Relaxed crystal structures

ReN2H (R3m), relaxed in r2SCAN+rVV10:
{"group": "R3m", "cell": {"a": 2.818, "c": 15.273}, "sites": [["Re", "3a", 0, 0, 0], ["N", "3a", "1/3", "2/3", 0.0799], ["N", "3a", "1/3", "2/3", 0.9198], ["H", "3a", "1/3", "2/3", 0.1471]]}

ReN2H (Pmn21), relaxed in r2SCAN+rVV10:
{"group": "Pmn2_1", "cell": {"a": 2.819, "b": 5.21, "c": 4.881}, "sites": [["Re", "2a", 0, -0.0015, 0], ["N", "2a", 0, 0.2366, 0.3318], ["N", "2a", 0, 0.7683, 0.3346], ["H", "2a", 0, 0.4394, 0.3319]]}

BeReON2H (R3m), relaxed in r2SCAN+rVV10:
{"group": "R3m", "cell": {"a": 2.784, "c": 21.589}, "sites": [["Re", "3a", 0, 0, 0], ["N", "3a", "2/3", "1/3", 0.0573], ["N", "3a", "2/3", "1/3", 0.9429], ["Be", "3a", "2/3", "1/3", 0.1389], ["O", "3a", "1/3", "2/3", 0.1589], ["H", "3a", "1/3", "2/3", 0.2232]]}

BeReON2H (Pm), relaxed in r2SCAN+rVV10:
{"group": "Pm", "cell": {"a": 4.83, "b": 2.787, "c": 7.483, "beta": 102.44}, "sites": [["Re", "1a", 0, 0, 0], ["Re", "1b", 0.5054, 0.5, -0.0008], ["N", "1a", 0.7261, 0, 0.17], ["N", "1b", 0.226, 0.5, 0.1683], ["Be", "1a", 0.8186, 0, 0.4062], ["Be", "1b", 0.2916, 0.5, 0.4031], ["O", "1a", 0.4917, 0, 0.471], ["O", "1b", 0.9927, 0.5, 0.466], ["H", "1a", 0.5391, 0, 0.613], ["H", "1b", 0.0642, 0.5, 0.6876], ["N", "1a", 0.6133, 0, 0.8297], ["N", "1b", 0.1135, 0.5, 0.8327]]}

Be2ReO(OH)N2 (Pmn21), relaxed in r2SCAN+rVV10:
{"group": "Pmn2_1", "cell": {"a": 2.768, "b": 9.451, "c": 4.799}, "sites": [["Re", "2a", 0, 0.0003, 0], ["N", "2a", 0, 0.1314, 0.3342], ["N", "2a", 0, 0.8681, 0.3324], ["Be", "2a", 0, 0.3128, 0.3214], ["Be", "2a", 0, 0.6887, 0.3448], ["O", "2a", 0, 0.3651, 0.668], ["O", "2a", 0, 0.6367, 0.6661], ["H", "2a", 0, 0.4745, 0.6677]]}

Be3ReO2(OH)N2 (Pm), relaxed in r2SCAN+rVV10:
{"group": "Pm", "cell": {"a": 4.777, "b": 2.756, "c": 11.725, "beta": 97.85}, "sites": [["Re", "1a", 0, 0, 0], ["Re", "1b", 0.5004, 0.5, -0.0002], ["N", "1a", 0.3696, 0, 0.1071], ["N", "1b", 0.8694, 0.5, 0.1074], ["N", "1a", 0.2969, 0, 0.8924], ["N", "1b", 0.7981, 0.5, 0.8925], ["Be", "1a", 0.4198, 0, 0.2537], ["Be", "1b", 0.9173, 0.5, 0.2544], ["O", "1a", 0.7657, 0, 0.2981], ["O", "1b", 0.2679, 0.5, 0.2987], ["Be", "1a", 0.8255, 0, 0.4402], ["Be", "1b", 0.3031, 0.5, 0.439], ["O", "1a", 0.4944, 0, 0.484], ["O", "1b", 0.9956, 0.5, 0.4822], ["H", "1a", 0.5234, 0, 0.5735], ["H", "1b", 0.0396, 0.5, 0.6136], ["O", "1a", 0.5669, 0, 0.7035], ["O", "1b", 0.0684, 0.5, 0.7025], ["Be", "1a", 0.2597, 0, 0.7466], ["Be", "1b", 0.7367, 0.5, 0.7451]]}

ReN2H (P63mc), relaxed in r2SCAN+rVV10:
{"group": "P6_3mc", "cell": {"a": 2.818, "c": 10.263}, "sites": [["Re", "2b", "1/3", "2/3", 0], ["N", "2a", 0, 0, 0.1192], ["N", "2a", 0, 0, 0.381], ["H", "2a", 0, 0, 0.2244]]}

Be3ReO2(OH)N2 (Pm), relaxed in r2SCAN+rVV10:
{"group": "Pm", "cell": {"a": 4.778, "b": 2.758, "c": 23.338, "beta": 89.97}, "sites": [["Re", "1a", 0, 0, 0], ["Re", "1b", 0.5053, 0.5, 0.0001], ["N", "1a", 0.6701, 0, 0.0539], ["N", "1b", 0.1684, 0.5, 0.0531], ["Be", "1a", 0.6694, 0, 0.1271], ["Be", "1b", 0.169, 0.5, 0.1266], ["O", "1a", 0.3356, 0, 0.1483], ["O", "1b", 0.8361, 0.5, 0.1485], ["Be", "1a", 0.3355, 0, 0.2189], ["Be", "1b", 0.8358, 0.5, 0.219], ["O", "1a", 0.6688, 0, 0.241], ["O", "1b", 0.169, 0.5, 0.2411], ["Be", "1a", 0.6686, 0, 0.3115], ["Be", "1b", 0.1688, 0.5, 0.3116], ["O", "1a", 0.3353, 0, 0.3337], ["O", "1b", 0.8354, 0.5, 0.3336], ["Be", "1a", 0.3349, 0, 0.4042], ["Be", "1b", 0.8355, 0.5, 0.4041], ["O", "1a", 0.6687, 0, 0.4262], ["O", "1b", 0.1682, 0.5, 0.4263], ["Be", "1a", 0.6668, 0, 0.4965], ["Be", "1b", 0.1697, 0.5, 0.497], ["O", "1a", 0.3363, 0, 0.5186], ["O", "1b", 0.8333, 0.5, 0.5191], ["Be", "1a", 0.3225, 0, 0.5898], ["Be", "1b", 0.8466, 0.5, 0.5893], ["O", "1a", 0.6695, 0, 0.6116], ["O", "1b", 0.1678, 0.5, 0.6096], ["H", "1a", 0.6702, 0, 0.6559], ["H", "1b", 0.1685, 0.5, 0.678], ["N", "1a", 0.6713, 0, 0.7241], ["N", "1b", 0.1692, 0.5, 0.7236], ["Re", "1a", 0.3367, 0, 0.7768], ["Re", "1b", 0.837, 0.5, 0.7772], ["N", "1a", 0.6689, 0, 0.8303], ["N", "1b", 0.171, 0.5, 0.8296], ["H", "1a", 0.6692, 0, 0.8763], ["H", "1b", 0.1689, 0.5, 0.902], ["N", "1a", 0.6697, 0, 0.9468], ["N", "1b", 0.1697, 0.5, 0.9473]]}
